Relaxed surfaces of LuAs2CuZn (P2/m)

Miller indices refer to the conventional cell with roughly a = 7.0 Å, b = 4.0 Å, c = 6.6 Å, beta = 91.0°. A slab's termination, or an adsorbate's site, needn't be the most stable one. Unless it was free, the lattice is the bulk crystal's, which may come from another functional.

A (001) slab (8 As, 4 Cu, 4 Lu and 4 Zn atoms), relaxed in r2SCAN:
20
Lattice="4.0485 0 0 0 7.0173 0 0 0 26.8412" pbc="T T F"
Zn 0 4.759 7.927
Cu 2.024 1.29 8.233
As 2.024 5.969 8.323
As 0 2.437 8.389
Lu 0 0.127 10.118
Lu 2.024 3.604 10.13
As 0 4.801 11.739
As 2.024 1.257 11.776
Cu 2.024 5.956 12.516
Zn 0 2.44 12.608
Zn 0 4.993 14.234
Cu 2.024 1.476 14.326
As 0 2.631 15.102
As 2.024 6.175 15.065
Lu 0 0.288 16.723
Lu 2.024 3.828 16.711
As 2.024 1.464 18.518
As 0 4.995 18.452
Cu 2.024 6.142 18.608
Zn 0 2.673 18.914

A (201) slab (16 As, 8 Cu, 8 Lu and 8 Zn atoms), relaxed in r2SCAN:
40
Lattice="4.0485 0 0 0 15.1022 0 0 0 26.2128" pbc="T T F"
As 2.024 7.772 8.128
As 0 0.239 8.154
Cu 2.024 1.476 8.272
Zn 0 9.109 8.314
As 2.024 3.902 8.576
As 0 11.508 8.61
Lu 0 5.899 8.687
Lu 2.024 13.469 8.692
Zn 0 2.619 9.3
Cu 2.024 10.406 9.451
Cu 2.024 7.439 10.593
Zn 0 15.054 10.672
As 0 6.164 11.379
As 2.024 13.751 11.427
Lu 2.024 4.137 11.547
Lu 0 11.723 11.538
As 0 2.195 11.813
As 2.024 9.72 11.773
Cu 2.024 0.974 12.414
Zn 0 8.442 12.364
Zn 0 5.739 13.849
Cu 2.024 13.207 13.798
As 2.024 4.46 14.44
As 0 11.985 14.4
Lu 0 2.458 14.675
Lu 2.024 10.044 14.666
As 2.024 0.429 14.786
As 0 8.016 14.834
Zn 0 14.228 15.541
Cu 2.024 6.741 15.62
Cu 2.024 3.775 16.762
Zn 0 11.562 16.912
Lu 2.024 0.711 17.521
Lu 0 8.282 17.526
As 0 2.673 17.603
As 2.024 10.278 17.637
Zn 0 5.071 17.899
Cu 2.024 12.704 17.941
As 2.024 6.408 18.085
As 0 13.941 18.059

A (11-1) slab (16 As, 8 Cu, 8 Lu and 8 Zn atoms), relaxed in r2SCAN:
40
Lattice="7.7542 0 0 -2.239 7.7859 0 0 0 26.4953" pbc="T T F"
As 0.23 0.061 8.138
As -0.805 3.938 8.162
Zn -0.193 6.279 8.227
Cu 0.926 2.294 8.381
As 2.111 6.808 8.747
Lu 5.664 1.541 8.777
As 3.219 2.899 8.758
Lu 4.571 5.342 8.772
Zn 1.435 4.491 9.495
Cu 2.649 0.673 9.561
Zn 0.083 0.039 10.649
Cu -1.064 3.9 10.66
As 6.05 1.631 11.462
As 4.888 5.487 11.457
Lu 3.518 2.988 11.659
Lu 2.4 6.89 11.678
As 2.186 0.502 11.965
As 1.062 4.384 11.973
Cu 0.482 2.12 12.632
Zn -0.718 5.97 12.598
Zn 5.658 1.517 13.897
Cu 4.458 5.366 13.864
As 3.878 3.103 14.523
As 2.754 6.985 14.53
Lu 2.54 0.596 14.818
Lu 1.422 4.499 14.836
As 0.052 1.999 15.039
As -1.11 5.856 15.033
Cu 6.004 3.587 15.835
Zn 4.857 7.448 15.846
Cu 2.291 6.813 16.934
Zn 3.505 2.996 17
As 2.828 0.679 17.748
Lu 0.369 2.144 17.724
As 1.721 4.587 17.737
Lu -0.724 5.945 17.718
Cu 4.013 5.192 18.114
Zn 5.133 1.207 18.269
As 5.745 3.548 18.334
As 4.71 7.426 18.358

A (11-2) slab (20 As, 10 Cu, 10 Lu and 10 Zn atoms), relaxed in r2SCAN:
50
Lattice="8.1014 0 0 -3.9352 9.5887 0 0 0 25.674" pbc="T T F"
As 2.004 7.013 7.532
As -2.044 7.061 7.522
Zn 0 8.226 7.985
As 2.019 3.178 8.145
Lu -0.051 5.144 8.148
Lu 4.064 5.159 8.132
As 6.029 3.124 8.168
Cu 4.019 8.068 8.203
Zn 0.004 1.973 8.558
Cu 3.985 2.056 8.741
As 3.917 0.019 10.022
As 7.993 0.024 10.02
Zn 5.957 1.486 10.225
Cu 1.932 1.422 10.285
Lu -2.038 7.597 10.386
Lu 2.013 7.595 10.398
Zn 2.027 4.138 10.488
Cu 6.067 4.173 10.466
As -0.021 5.63 10.831
As 4.063 5.584 10.841
As 1.905 2.544 12.464
As 5.94 2.559 12.469
Cu 3.925 3.891 12.72
Zn -0.139 3.966 12.665
Lu -0.124 0.57 12.837
Lu 3.927 0.57 12.837
Cu -0.007 6.838 12.954
Zn 4.057 6.763 13.009
As -2.022 8.17 13.205
As 2.013 8.185 13.21
As -0.145 5.145 14.833
As 3.939 5.098 14.843
Cu -2.15 6.556 15.208
Zn 1.89 6.591 15.186
Lu 1.905 3.133 15.276
Lu 5.956 3.132 15.288
Zn -2.039 9.243 15.449
Cu 1.986 9.307 15.389
As -0.14 1.116 15.655
As 3.936 1.121 15.652
Cu -0.068 8.672 16.933
Zn 3.914 8.755 17.116
Cu -0.101 2.661 17.471
Lu -0.146 5.57 17.542
Lu 3.968 5.585 17.526
As -2.111 7.604 17.506
As 1.899 7.551 17.529
Zn 3.918 2.503 17.689
As 1.914 3.715 18.142
As 5.962 3.668 18.152
